Relaxed structures: Pmn21 Ag3PS4(010) on F-43m BeSe(111)A

2 cells of Ag3PS4(010) on 8 of BeSe(111)A, with [100] along [10-1]; the film is strained by −2.7% and −3.5% in the plane and +3.6% along its normal. The learned potential PET-MAD placed the film on the substrate, for up to three pairs of terminations. DFT then relaxed up to 6 Å on each side of the interface, with the rest of the substrate held and the rest of the film rigid, and the same atoms of each slab alone.

The strained slab of Pmn21 Ag3PS4(010) alone (48 Ag, 16 P and 64 S atoms), relaxed in r2SCAN+rVV10:
128
Lattice="7.291 0 0 0 12.6283 0 0 0 40.32" pbc="T T F"
S 1.65 2.943 6.837
S 5.627 2.936 6.844
S 1.652 9.258 6.837
S 5.628 9.25 6.844
Ag 5.217 0.747 7.855
Ag 2.047 0.752 7.851
P 7.285 3.487 7.921
Ag 2.048 7.067 7.851
Ag 5.219 7.06 7.855
P 7.287 9.801 7.921
S 7.28 5.54 8.026
S 7.279 11.855 8.026
Ag 3.638 3.154 8.404
Ag 3.639 9.468 8.404
S 3.628 5.673 9.139
S 3.628 11.987 9.14
S 0.009 2.564 9.795
S 0.009 8.878 9.795
Ag 7.278 6.225 10.466
Ag 7.278 12.539 10.466
S 3.64 2.374 10.84
S 3.64 8.689 10.84
P 3.634 0.332 10.956
P 3.634 6.646 10.955
Ag 1.466 3.593 11.6
Ag 5.823 3.579 11.575
Ag 1.466 9.907 11.6
Ag 5.823 9.893 11.575
S 5.274 6.028 12.005
S 1.988 6.051 12.013
S 5.274 12.342 12.005
S 1.988 12.366 12.013
S 1.63 2.877 14.11
S 5.634 2.896 14.101
S 1.63 9.191 14.11
S 5.634 9.211 14.101
Ag 2.127 0.43 14.495
Ag 5.14 0.481 14.473
Ag 2.127 6.744 14.495
Ag 5.14 6.795 14.473
P 7.278 3.486 15.185
P 7.278 9.8 15.185
S 7.26 5.528 15.264
S 7.26 11.842 15.264
Ag 3.648 3.145 15.584
Ag 3.648 9.459 15.584
S 3.652 5.72 16.199
S 3.652 12.034 16.199
S 0.012 2.565 17.02
S 0.012 8.88 17.02
Ag 7.288 6.31 17.637
Ag 7.288 12.624 17.637
P 3.633 0.325 18.033
S 3.622 2.366 17.956
P 3.633 6.639 18.033
S 3.622 8.68 17.956
Ag 1.501 3.634 18.743
Ag 5.775 3.585 18.725
Ag 1.501 9.949 18.743
Ag 5.775 9.9 18.725
S 5.274 6.028 19.11
S 1.988 6.051 19.118
S 5.274 12.342 19.11
S 1.988 12.366 19.118
S 1.63 2.877 21.215
S 5.634 2.896 21.206
S 1.63 9.191 21.215
S 5.634 9.211 21.206
Ag 2.127 0.43 21.6
Ag 5.14 0.481 21.578
Ag 2.127 6.744 21.6
Ag 5.14 6.795 21.578
P 7.278 3.486 22.291
P 7.278 9.8 22.291
S 7.26 5.528 22.369
S 7.26 11.842 22.369
Ag 3.648 3.145 22.689
Ag 3.648 9.459 22.689
S 3.652 5.72 23.304
S 3.652 12.034 23.304
S 0.012 2.565 24.125
S 0.012 8.88 24.125
Ag 7.288 6.31 24.742
Ag 7.288 12.624 24.742
P 3.633 0.325 25.138
S 3.622 2.366 25.061
P 3.633 6.639 25.138
S 3.622 8.68 25.061
Ag 1.501 3.634 25.848
Ag 5.775 3.585 25.83
Ag 1.501 9.949 25.848
Ag 5.775 9.9 25.83
S 5.274 6.028 26.215
S 1.988 6.051 26.223
S 5.274 12.342 26.215
S 1.988 12.366 26.223
S 1.63 2.877 28.32
S 5.634 2.896 28.311
S 1.63 9.191 28.32
S 5.634 9.211 28.311
Ag 5.103 0.447 28.737
Ag 5.103 6.762 28.737
Ag 2.179 0.435 28.765
Ag 2.179 6.749 28.765
P 7.278 3.496 29.364
P 7.278 9.81 29.364
S 7.282 5.538 29.476
S 7.282 11.852 29.476
Ag 3.632 3.063 29.886
Ag 3.632 9.377 29.886
S 3.654 5.722 30.537
S 3.654 12.036 30.537
S 7.276 2.53 31.188
S 7.276 8.845 31.188
Ag 7.28 -0.001 31.902
Ag 7.28 6.314 31.902
S 3.633 2.373 32.319
S 3.633 8.687 32.319
P 3.636 0.327 32.411
P 3.636 6.641 32.411
Ag 1.569 3.905 32.462
Ag 5.69 3.907 32.46
Ag 1.569 10.219 32.462
Ag 5.69 10.221 32.46
S 1.986 6.081 33.49
S 5.285 6.082 33.493
S 1.986 12.395 33.49
S 5.285 12.396 33.493

The interface (48 Ag, 64 Be, 16 P, 64 S and 64 Se atoms), relaxed in r2SCAN+rVV10:
256
Lattice="7.291 0 0 0 12.6283 0 0 0 64.8" pbc="T T F"
Se 1.846 1.063 6.726
Se 5.451 1.058 6.72
Se 3.643 4.186 6.72
Se 1.805 7.372 6.72
Se 5.492 7.377 6.726
Se 7.289 10.5 6.72
Be 0.001 1.642 7.647
Be 3.651 2.104 7.588
Be 2.219 5.487 7.645
Be 5.066 5.489 7.647
Be 3.646 7.956 7.647
Be 0.005 8.419 7.588
Be 1.421 11.804 7.647
Be 5.864 11.801 7.645
Se 0.002 2.123 9.797
Se 3.647 2.105 9.822
Se 1.807 5.252 9.794
Se 5.487 5.253 9.798
Se 0.001 8.419 9.822
Se 3.648 8.438 9.797
Se 1.841 11.567 9.798
Se 5.452 11.566 9.794
Be 3.647 0.022 10.545
Be 1.843 3.148 10.545
Be 5.451 3.147 10.544
Be 0.002 6.337 10.545
Be 1.806 9.461 10.544
Be 5.488 9.462 10.545
Be 0 0 10.55
Be 3.646 6.314 10.55
Se 0 0 12.772
Se 3.646 0 12.772
Se 1.823 3.157 12.772
Se 5.468 3.157 12.772
Se 0 6.314 12.772
Se 3.646 6.314 12.772
Se 1.823 9.471 12.772
Se 5.468 9.471 12.772
Be 1.823 1.052 13.516
Be 5.468 1.052 13.516
Be 0 4.209 13.516
Be 3.646 4.209 13.516
Be 1.823 7.367 13.516
Be 5.468 7.367 13.516
Be 0 10.524 13.516
Be 3.646 10.524 13.516
Se 1.823 1.052 15.748
Se 5.468 1.052 15.748
Se 0 4.209 15.748
Se 3.646 4.209 15.748
Se 1.823 7.367 15.748
Se 5.468 7.367 15.748
Se 0 10.524 15.748
Se 3.646 10.524 15.748
Be 0 2.105 16.492
Be 3.646 2.105 16.492
Be 1.823 5.262 16.492
Be 5.468 5.262 16.492
Be 0 8.419 16.492
Be 3.646 8.419 16.492
Be 1.823 11.576 16.492
Be 5.468 11.576 16.492
Se 0 2.105 18.725
Se 3.646 2.105 18.725
Se 1.823 5.262 18.725
Se 5.468 5.262 18.725
Se 0 8.419 18.725
Se 3.646 8.419 18.725
Se 1.823 11.576 18.725
Se 5.468 11.576 18.725
Be 0 0 19.469
Be 3.646 0 19.469
Be 1.823 3.157 19.469
Be 5.468 3.157 19.469
Be 0 6.314 19.469
Be 3.646 6.314 19.469
Be 1.823 9.471 19.469
Be 5.468 9.471 19.469
Se 0 0 21.701
Se 3.646 0 21.701
Se 1.823 3.157 21.701
Se 5.468 3.157 21.701
Se 0 6.314 21.701
Se 3.646 6.314 21.701
Se 1.823 9.471 21.701
Se 5.468 9.471 21.701
Be 1.823 1.052 22.446
Be 5.468 1.052 22.446
Be 0 4.209 22.446
Be 3.646 4.209 22.446
Be 1.823 7.367 22.446
Be 5.468 7.367 22.446
Be 0 10.524 22.446
Be 3.646 10.524 22.446
Se 5.471 1.033 24.721
Se 1.824 1.083 24.661
Se 3.701 4.204 24.667
Se 7.24 4.201 24.669
Se 5.471 7.347 24.721
Se 1.824 7.398 24.661
Se 3.701 10.518 24.667
Se 7.24 10.515 24.669
Be 1.824 5.239 25.2
Be 1.824 11.553 25.2
Be 3.664 2.109 25.442
Be 7.277 2.106 25.45
Be 3.664 8.423 25.442
Be 7.276 8.42 25.45
Be 5.473 5.289 25.599
Be 5.473 11.603 25.599
Se 1.831 5.228 27.324
Se 1.831 11.542 27.323
Se 3.658 2.106 27.724
Se 7.281 2.107 27.74
Se 3.657 8.421 27.724
Se 7.28 8.422 27.741
Be 1.824 3.213 27.98
Se 5.48 5.366 27.973
Be 1.824 9.528 27.981
Se 5.48 11.682 27.972
Be 5.461 3.242 28.29
Be 5.46 9.558 28.291
Be 0.37 6.311 28.581
Be 3.328 6.297 28.558
Be 0.371 12.624 28.582
Be 3.328 12.611 28.559
Se 1.867 6.314 30.175
Se 1.867 12.627 30.176
S 3.962 3.471 31.297
S 7.216 3.49 31.332
S 3.967 9.787 31.294
S 7.221 9.802 31.334
Ag 3.458 1.197 32.112
Ag 3.452 7.515 32.108
Ag 0.354 1.21 32.167
Ag 0.348 7.52 32.172
P 5.58 4.051 32.442
P 5.584 10.365 32.442
S 5.546 6.107 32.569
S 5.553 12.421 32.569
Ag 1.95 3.674 32.875
Ag 1.955 9.989 32.875
S 1.923 6.25 33.71
S 1.922 12.564 33.71
S 5.58 3.143 34.3
S 5.58 9.457 34.299
Ag 5.576 0.487 35.017
Ag 5.576 6.801 35.017
S 1.933 2.96 35.315
S 1.933 9.274 35.315
P 1.93 0.91 35.49
P 1.93 7.224 35.49
Ag 4.103 4.167 36.113
Ag 7.061 4.177 36.13
Ag 4.103 10.481 36.113
Ag 7.06 10.491 36.129
S 0.284 0.339 36.562
S 3.57 0.315 36.555
S 3.57 6.629 36.555
S 0.284 6.653 36.562
S 3.929 3.498 38.651
S 7.217 3.479 38.66
S 3.929 9.812 38.651
S 7.217 9.793 38.66
Ag 0.423 1.031 39.044
Ag 3.436 1.082 39.023
Ag 0.423 7.345 39.044
Ag 3.436 7.396 39.023
P 5.574 4.087 39.735
P 5.574 10.402 39.735
S 5.555 6.13 39.814
S 5.555 12.444 39.814
Ag 1.943 3.746 40.134
Ag 1.943 10.06 40.134
S 1.948 0.007 40.749
S 1.948 6.321 40.749
S 5.599 3.167 41.569
S 5.599 9.481 41.569
Ag 5.584 0.597 42.187
Ag 5.584 6.911 42.187
S 1.918 2.967 42.506
S 1.918 9.281 42.506
P 1.929 0.926 42.583
P 1.929 7.24 42.583
Ag 4.071 4.187 43.275
Ag 7.087 4.236 43.293
Ag 4.071 10.501 43.275
Ag 7.087 10.55 43.293
S 0.284 0.339 43.667
S 3.57 0.315 43.66
S 3.57 6.629 43.66
S 0.284 6.653 43.667
S 3.929 3.498 45.755
S 7.217 3.479 45.764
S 3.929 9.812 45.755
S 7.217 9.793 45.764
Ag 0.423 1.031 46.15
Ag 3.436 1.082 46.128
Ag 0.423 7.345 46.15
Ag 3.436 7.396 46.128
P 5.574 4.087 46.84
P 5.574 10.402 46.84
S 5.555 6.13 46.919
S 5.555 12.444 46.919
Ag 1.943 3.746 47.239
Ag 1.943 10.06 47.239
S 1.948 0.007 47.853
S 1.948 6.321 47.853
S 5.599 3.167 48.674
S 5.599 9.481 48.674
Ag 5.584 0.597 49.292
Ag 5.584 6.911 49.292
S 1.918 2.967 49.611
S 1.918 9.281 49.611
P 1.929 0.926 49.688
P 1.929 7.24 49.688
Ag 4.071 4.187 50.38
Ag 7.087 4.236 50.398
Ag 4.071 10.501 50.38
Ag 7.087 10.55 50.398
S 0.284 0.339 50.772
S 3.57 0.315 50.765
S 3.57 6.629 50.765
S 0.284 6.653 50.772
S 3.929 3.498 52.86
S 7.217 3.479 52.869
S 3.929 9.812 52.86
S 7.217 9.793 52.869
Ag 0.475 1.036 53.315
Ag 3.398 1.049 53.287
Ag 0.475 7.35 53.315
Ag 3.398 7.363 53.287
P 5.574 4.097 53.913
P 5.574 10.411 53.913
S 5.578 6.139 54.026
S 5.578 12.454 54.026
Ag 1.928 3.664 54.436
Ag 1.928 9.978 54.436
S 1.95 0.009 55.087
S 1.95 6.323 55.087
S 5.571 3.132 55.738
S 5.571 9.446 55.738
Ag 5.575 0.601 56.452
Ag 5.575 6.915 56.452
S 1.929 2.974 56.869
S 1.929 9.289 56.869
P 1.932 0.928 56.961
Ag 3.986 4.508 57.009
Ag 7.156 4.506 57.012
P 1.932 7.243 56.961
Ag 3.986 10.822 57.009
Ag 7.156 10.82 57.012
S 0.281 0.368 58.039
S 3.581 0.369 58.043
S 0.281 6.682 58.039
S 3.581 6.683 58.043
